Relaxed structures from a DFT study of one Au atom on free-standing pristine graphene, at 4% biaxial tension

They can include metastable forms and reference structures, such as a clean host or a free molecule. Learned potentials proposed many of the starting structures, and made any amorphous part.

A slab (AuC72, net moment 1 μB), relaxed in r2SCAN+rVV10:
73
Lattice="15.3176 0 0 -7.6588 13.2655 0 0 0 14" pbc="T T F"
C 1.278 0.738 5.822
C 3.83 0.736 5.81
C 6.381 0.736 5.805
C 8.933 0.736 5.807
C 11.485 0.738 5.818
C 14.04 0.757 5.845
C 0.001 1.481 5.822
C 2.552 1.474 5.814
C 5.105 1.474 5.807
C 7.658 1.474 5.805
C 10.211 1.474 5.809
C 12.761 1.481 5.82
C 2.552 2.949 5.81
C 5.105 2.948 5.807
C 7.658 2.948 5.804
C 10.211 2.949 5.805
C 0 2.952 5.811
C 12.763 2.952 5.808
C -1.278 3.688 5.808
C 1.276 3.687 5.808
C 3.828 3.685 5.807
C 6.381 3.685 5.805
C 8.934 3.685 5.803
C 11.486 3.687 5.803
C -1.277 5.16 5.803
C 1.276 5.16 5.805
C 3.828 5.159 5.806
C 6.381 5.159 5.805
C 8.935 5.159 5.802
C 11.487 5.16 5.8
C -2.554 5.897 5.8
C -0.001 5.897 5.802
C 2.552 5.896 5.805
C 5.105 5.896 5.806
C 7.658 5.896 5.804
C 10.211 5.896 5.8
C -2.554 7.37 5.799
C -0.001 7.37 5.801
C 2.551 7.369 5.805
C 5.104 7.369 5.809
C 7.659 7.369 5.807
C 10.212 7.369 5.802
C -3.83 8.106 5.801
C -1.278 8.107 5.8
C 1.275 8.106 5.803
C 3.827 8.105 5.808
C 6.381 8.107 5.812
C 8.936 8.105 5.806
C -3.829 9.58 5.805
C -1.277 9.58 5.801
C 1.274 9.58 5.805
C 3.825 9.577 5.812
C 6.381 9.578 5.821
C 8.938 9.577 5.811
C -5.105 10.316 5.81
C -2.553 10.317 5.803
C -0.002 10.317 5.803
C 2.549 10.316 5.81
C 5.1 10.312 5.823
C 7.663 10.312 5.823
C -5.102 11.79 5.812
C -2.553 11.791 5.805
C -0.002 11.791 5.804
C 2.548 11.79 5.811
C 5.088 11.781 5.845
C 7.675 11.781 5.846
C -6.376 12.527 5.823
C -3.828 12.528 5.809
C -1.278 12.528 5.805
C 1.273 12.528 5.806
C 3.821 12.527 5.821
C 6.381 12.528 5.928
Au 6.38 12.537 8.201

A slab (AuC72, net moment 1 μB), relaxed in r2SCAN+rVV10:
73
Lattice="15.3176 0 0 -7.6588 13.2655 0 0 0 14" pbc="T T F"
C 1.28 0.763 5.815
C 3.831 0.759 5.808
C 6.382 0.758 5.807
C 8.933 0.758 5.807
C 11.484 0.759 5.808
C 14.035 0.762 5.815
C -0.001 1.497 5.814
C 2.555 1.497 5.808
C 5.106 1.495 5.807
C 7.657 1.495 5.807
C 10.209 1.495 5.807
C 12.76 1.497 5.808
C -0.001 2.968 5.809
C 2.553 2.97 5.806
C 5.105 2.968 5.807
C 7.658 2.968 5.807
C 10.21 2.968 5.807
C 12.762 2.97 5.806
C -1.279 3.706 5.807
C 1.276 3.706 5.807
C 3.829 3.706 5.806
C 6.381 3.705 5.807
C 8.934 3.705 5.807
C 11.486 3.706 5.806
C -1.278 5.179 5.807
C 1.275 5.179 5.807
C 3.828 5.179 5.807
C 6.381 5.178 5.807
C 8.934 5.178 5.807
C 11.487 5.179 5.806
C -2.555 5.916 5.807
C -0.001 5.916 5.807
C 2.552 5.916 5.807
C 5.104 5.915 5.807
C 7.657 5.914 5.808
C 10.211 5.915 5.807
C -2.554 7.39 5.807
C -0.001 7.39 5.807
C 2.552 7.39 5.807
C 5.104 7.388 5.807
C 7.658 7.387 5.809
C 10.212 7.388 5.807
C -3.831 8.126 5.808
C -1.278 8.127 5.807
C 1.275 8.127 5.807
C 3.828 8.126 5.808
C 6.38 8.123 5.808
C 8.935 8.123 5.808
C -3.831 9.601 5.809
C -1.278 9.601 5.807
C 1.275 9.601 5.807
C 3.829 9.601 5.809
C 6.379 9.594 5.815
C 8.936 9.594 5.815
C -5.105 10.337 5.814
C -2.553 10.338 5.808
C -0.001 10.338 5.807
C 2.55 10.338 5.808
C 5.102 10.337 5.814
C 7.657 10.318 5.837
C -5.1 11.813 5.815
C -2.552 11.812 5.806
C -0.001 11.812 5.806
C 2.549 11.812 5.807
C 5.098 11.813 5.815
C -1.277 12.549 5.806
C 1.274 12.549 5.806
C -6.367 12.559 5.837
C -3.827 12.55 5.808
C 3.824 12.55 5.808
C 6.364 12.559 5.836
C 7.658 11.812 5.918
Au 7.659 11.813 8.194

A slab (AuC72, net moment 1 μB), relaxed in r2SCAN+rVV10:
73
Lattice="15.3176 0 0 -7.6588 13.2655 0 0 0 14" pbc="T T F"
C 1.301 0.722 5.836
C 3.841 0.731 5.807
C 6.391 0.732 5.806
C 8.942 0.732 5.806
C 11.491 0.731 5.808
C 14.031 0.722 5.837
C 2.567 1.467 5.814
C 5.116 1.469 5.806
C 7.666 1.469 5.806
C 10.216 1.469 5.806
C 12.765 1.467 5.816
C 2.563 2.944 5.814
C 5.114 2.942 5.807
C 7.666 2.943 5.806
C 10.218 2.942 5.808
C 12.77 2.944 5.814
C 0.007 2.963 5.837
C -1.271 3.687 5.816
C 1.286 3.687 5.815
C 3.836 3.68 5.809
C 6.389 3.68 5.806
C 8.942 3.68 5.807
C 11.496 3.68 5.809
C -1.27 5.158 5.808
C 1.285 5.158 5.808
C 3.837 5.155 5.807
C 6.39 5.154 5.807
C 8.943 5.154 5.807
C 11.496 5.155 5.808
C -2.547 5.893 5.806
C 0.007 5.894 5.808
C 2.561 5.893 5.806
C 5.113 5.891 5.806
C 7.666 5.891 5.807
C 10.219 5.891 5.807
C -2.546 7.366 5.806
C 0.007 7.366 5.807
C 2.561 7.366 5.806
C 5.113 7.365 5.806
C 7.666 7.365 5.807
C 10.219 7.365 5.806
C -3.822 8.102 5.806
C -1.269 8.103 5.806
C 1.284 8.103 5.806
C 3.837 8.102 5.806
C 6.389 8.102 5.806
C 8.943 8.102 5.806
C -3.821 9.575 5.806
C -1.269 9.576 5.806
C 1.284 9.576 5.806
C 3.836 9.575 5.806
C 6.389 9.575 5.807
C 8.944 9.575 5.807
C -5.097 10.311 5.806
C -2.545 10.312 5.806
C 0.007 10.313 5.806
C 2.559 10.312 5.806
C 5.112 10.311 5.806
C 7.666 10.313 5.809
C -5.095 11.783 5.807
C -2.544 11.786 5.807
C 0.007 11.786 5.806
C 2.559 11.786 5.807
C 5.11 11.783 5.808
C 7.666 11.784 5.814
C -6.37 12.518 5.814
C -3.82 12.522 5.808
C -1.269 12.523 5.806
C 1.283 12.523 5.806
C 3.834 12.522 5.808
C 6.385 12.518 5.815
C 0.007 1.469 5.918
Au 0.017 1.464 8.194

A slab (AuC72, net moment 1 μB), relaxed in r2SCAN+rVV10:
73
Lattice="15.3176 0 0 -7.6588 13.2655 0 0 0 14" pbc="T T F"
C 7.114 10.964 6.03
C 5.936 11.644 6.03
C 7.531 10.111 7.143
C 4.989 11.579 7.143
C 8.91 9.565 7.499
C 3.827 12.5 7.499
C 11.558 0.712 7.649
C 8.93 8.109 7.648
C 6.287 9.433 7.6
C 5.024 10.162 7.6
C -5.164 10.366 7.648
C 2.556 11.789 7.647
C 8.984 0.741 7.705
C 6.424 0.768 7.747
C 7.705 1.49 7.733
C 10.279 1.463 7.701
C 7.704 2.955 7.747
C 10.265 2.954 7.735
C 8.985 3.687 7.743
C 11.525 3.713 7.741
C 8.97 5.157 7.741
C 11.506 5.188 7.742
C -2.549 5.949 7.749
C 7.681 5.887 7.746
C 10.227 5.91 7.736
C 7.657 7.336 7.705
C -2.564 7.419 7.734
C 10.212 7.391 7.709
C -3.852 8.152 7.705
C -1.295 8.15 7.747
C -3.874 9.634 7.701
C -1.301 9.626 7.742
C 1.256 9.596 7.745
C -0.021 10.347 7.739
C 2.523 10.301 7.705
C -2.576 10.368 7.733
C -2.548 11.838 7.739
C 0.003 11.813 7.734
C 1.293 12.54 7.707
C -1.262 12.56 7.74
C 3.882 0.804 7.798
C 5.16 1.516 7.774
C 12.862 1.517 7.783
C 2.645 1.592 7.845
C 2.613 3.043 7.817
C 5.154 2.978 7.781
C 12.814 2.997 7.77
C 0.054 3.087 7.846
C 3.874 3.735 7.794
C 6.426 3.695 7.769
C -1.247 3.765 7.8
C 1.327 3.785 7.818
C -1.269 5.228 7.776
C 1.296 5.223 7.795
C 3.846 5.182 7.8
C 6.407 5.157 7.778
C 2.562 5.923 7.8
C 5.117 5.881 7.803
C 0.001 5.954 7.782
C 5.083 7.322 7.815
C -0.015 7.413 7.77
C 2.533 7.373 7.803
C 6.35 8.02 7.753
C 1.26 8.128 7.777
C 3.798 8.064 7.814
C 3.769 9.51 7.753
C -5.119 11.898 7.781
Au 7.08 12.266 7.79
C -3.813 12.597 7.768
C 1.395 0.911 7.942
C 0.09 1.665 7.943
C 14.178 0.955 7.97
C -6.264 12.757 7.969

A slab (AuC72, net moment 1 μB), relaxed in r2SCAN+rVV10:
73
Lattice="15.3176 0 0 -7.6588 13.2655 0 0 0 14" pbc="T T F"
C 8.635 10.375 6.023
C -6.683 11.735 6.023
C 9.174 9.587 7.132
C -6.145 12.523 7.133
C 1.301 0.724 7.491
C 8.959 8.12 7.49
C -0.015 1.401 7.645
C 2.553 1.469 7.637
C 7.644 7.443 7.644
C 10.211 7.375 7.637
C -4.933 10.325 7.582
C -4.933 11.784 7.582
C 3.857 0.753 7.692
C 5.101 1.498 7.735
C -0.026 2.883 7.697
C 2.533 2.939 7.7
C 12.72 2.929 7.739
C 5.089 2.979 7.732
C 7.629 2.985 7.742
C 10.163 2.97 7.747
C -1.31 3.641 7.731
C 1.247 3.644 7.699
C 3.807 3.692 7.728
C 6.354 3.728 7.736
C 8.897 3.718 7.729
C 11.453 3.683 7.739
C -1.304 5.116 7.736
C 1.238 5.126 7.729
C 3.794 5.161 7.739
C 6.349 5.203 7.73
C 8.906 5.2 7.699
C 11.467 5.152 7.728
C -2.57 5.864 7.732
C -0.03 5.859 7.743
C 2.504 5.874 7.747
C 5.061 5.914 7.74
C 10.192 5.905 7.7
C 7.633 5.961 7.696
C -2.557 7.345 7.735
C -3.801 8.091 7.692
C -3.74 9.565 7.736
C -3.741 12.545 7.736
C 13.955 0.673 7.785
C 6.37 0.761 7.768
C 8.884 0.764 7.782
C 11.403 0.75 7.806
C 7.627 1.508 7.765
C 10.146 1.501 7.778
C 12.696 1.455 7.772
C -0.031 7.336 7.765
C 2.488 7.342 7.778
C 5.037 7.389 7.772
C -1.289 8.083 7.768
C 1.225 8.079 7.782
C 3.744 8.093 7.806
C 6.296 8.17 7.784
C -1.271 9.562 7.793
C 1.21 9.566 7.798
C -2.502 10.313 7.799
C -0.03 10.314 7.796
C 2.44 10.313 7.827
Au 7.536 11.055 7.792
C -2.502 11.797 7.799
C -0.03 11.796 7.796
C 2.44 11.797 7.827
C -1.271 12.547 7.793
C 1.21 12.543 7.798
C 3.681 9.559 7.857
C 3.681 12.55 7.858
C 6.125 9.591 7.977
C 4.895 10.3 7.955
C 4.895 11.809 7.955
C 6.125 12.518 7.977

A slab (AuC72, net moment 1 μB), relaxed in r2SCAN+rVV10:
73
Lattice="15.3176 0 0 -7.6588 13.2655 0 0 0 14" pbc="T T F"
C 8.624 10.346 6.154
C -6.689 11.739 6.164
Au 6.813 11.06 6.277
C 9.275 9.542 7.054
C -6.047 12.56 7.057
C 1.33 0.733 7.382
C -0.018 1.411 7.45
C 8.993 8.106 7.387
C 6.029 9.532 7.418
C 6.019 12.581 7.397
C 13.918 0.718 7.503
C 7.646 7.433 7.456
C 6.266 8.129 7.509
C -4.884 10.31 7.493
C -4.884 11.795 7.491
C 2.565 1.477 7.604
C -0.025 2.884 7.597
C 7.635 5.959 7.601
C 10.227 7.364 7.61
C 3.871 0.755 7.695
C 5.11 1.502 7.748
C 12.678 1.485 7.694
C 2.538 2.941 7.669
C 12.712 2.948 7.706
C 5.092 2.98 7.726
C 7.629 2.988 7.735
C 10.158 2.98 7.745
C -1.31 3.645 7.672
C 1.249 3.642 7.653
C 3.808 3.689 7.711
C 6.356 3.728 7.714
C 8.895 3.724 7.716
C 11.448 3.694 7.729
C -1.302 5.116 7.715
C 1.237 5.12 7.711
C 3.789 5.151 7.72
C 6.349 5.199 7.671
C 8.908 5.201 7.658
C 11.468 5.155 7.718
C -2.565 5.864 7.73
C -0.029 5.856 7.733
C 2.501 5.865 7.737
C 5.055 5.898 7.699
C 10.198 5.902 7.675
C 5.023 7.362 7.687
C -3.785 8.087 7.701
C -3.708 9.56 7.74
C 4.862 10.278 7.687
C 4.858 11.841 7.693
C -3.708 12.548 7.734
C 6.375 0.765 7.794
C 8.878 0.771 7.806
C 11.385 0.768 7.772
C 7.628 1.513 7.783
C 10.137 1.513 7.783
C -2.547 7.341 7.752
C -0.029 7.331 7.78
C 2.481 7.333 7.775
C -1.282 8.079 7.795
C 1.222 8.074 7.802
C 3.73 8.079 7.76
C 3.652 9.547 7.798
C -1.261 9.56 7.833
C 1.204 9.563 7.833
C -2.482 10.31 7.832
C -0.028 10.313 7.844
C 2.424 10.311 7.839
C -2.482 11.798 7.83
C -0.029 11.797 7.844
C 2.422 11.801 7.846
C -1.262 12.55 7.833
C 1.202 12.548 7.836
C 3.649 12.566 7.817

A slab (AuC72, net moment 1 μB), relaxed in r2SCAN+rVV10:
73
Lattice="15.3176 0 0 -7.6588 13.2655 0 0 0 14" pbc="T T F"
C 7.156 10.956 6.151
C 5.945 11.642 6.174
Au 7.423 12.894 6.265
C 7.516 9.991 7.056
C 4.907 11.509 7.06
C 11.544 0.716 7.447
C 14.168 1.078 7.379
C 8.898 9.519 7.393
C 3.8 12.474 7.381
C -6.179 12.8 7.429
C 12.833 1.568 7.498
C 6.27 9.377 7.498
C 4.984 10.118 7.492
C -5.165 10.349 7.461
C -5.081 11.891 7.51
C 10.269 1.457 7.596
C 8.923 8.081 7.617
C -3.882 9.625 7.603
C 2.537 11.776 7.601
C 8.976 0.733 7.651
C 3.889 0.802 7.748
C 6.424 0.759 7.731
C 1.413 0.922 7.681
C 7.7 1.481 7.708
C 0.068 1.711 7.693
C 7.697 2.945 7.732
C 10.253 2.95 7.673
C 12.788 3.023 7.696
C 8.974 3.678 7.716
C 11.503 3.724 7.709
C 8.959 5.145 7.734
C 11.491 5.192 7.734
C 10.215 5.904 7.723
C -2.565 5.952 7.749
C 7.644 7.312 7.708
C -2.576 7.417 7.719
C 10.204 7.376 7.681
C 6.33 7.983 7.747
C -3.862 8.143 7.661
C -1.306 8.146 7.737
C 3.743 9.478 7.733
C -1.31 9.617 7.714
C 1.241 9.584 7.748
C -0.031 10.338 7.724
C 2.507 10.283 7.693
C -2.582 10.359 7.669
C -2.54 11.829 7.692
C -0.003 11.805 7.707
C 1.281 12.531 7.666
C -3.795 12.587 7.676
C -1.261 12.551 7.714
C 5.161 1.51 7.767
C 2.656 1.603 7.787
C 2.611 3.048 7.835
C 5.149 2.97 7.797
C 0.047 3.118 7.825
C 3.869 3.731 7.83
C 6.419 3.683 7.779
C -1.264 3.785 7.778
C 1.322 3.797 7.849
C 6.398 5.141 7.797
C -1.284 5.237 7.788
C 1.287 5.226 7.839
C 3.837 5.173 7.844
C 2.553 5.916 7.846
C 5.106 5.864 7.836
C 7.67 5.868 7.757
C -0.011 5.956 7.811
C 5.067 7.297 7.836
C -0.028 7.409 7.785
C 2.517 7.36 7.835
C 3.778 8.041 7.832
C 1.246 8.12 7.795
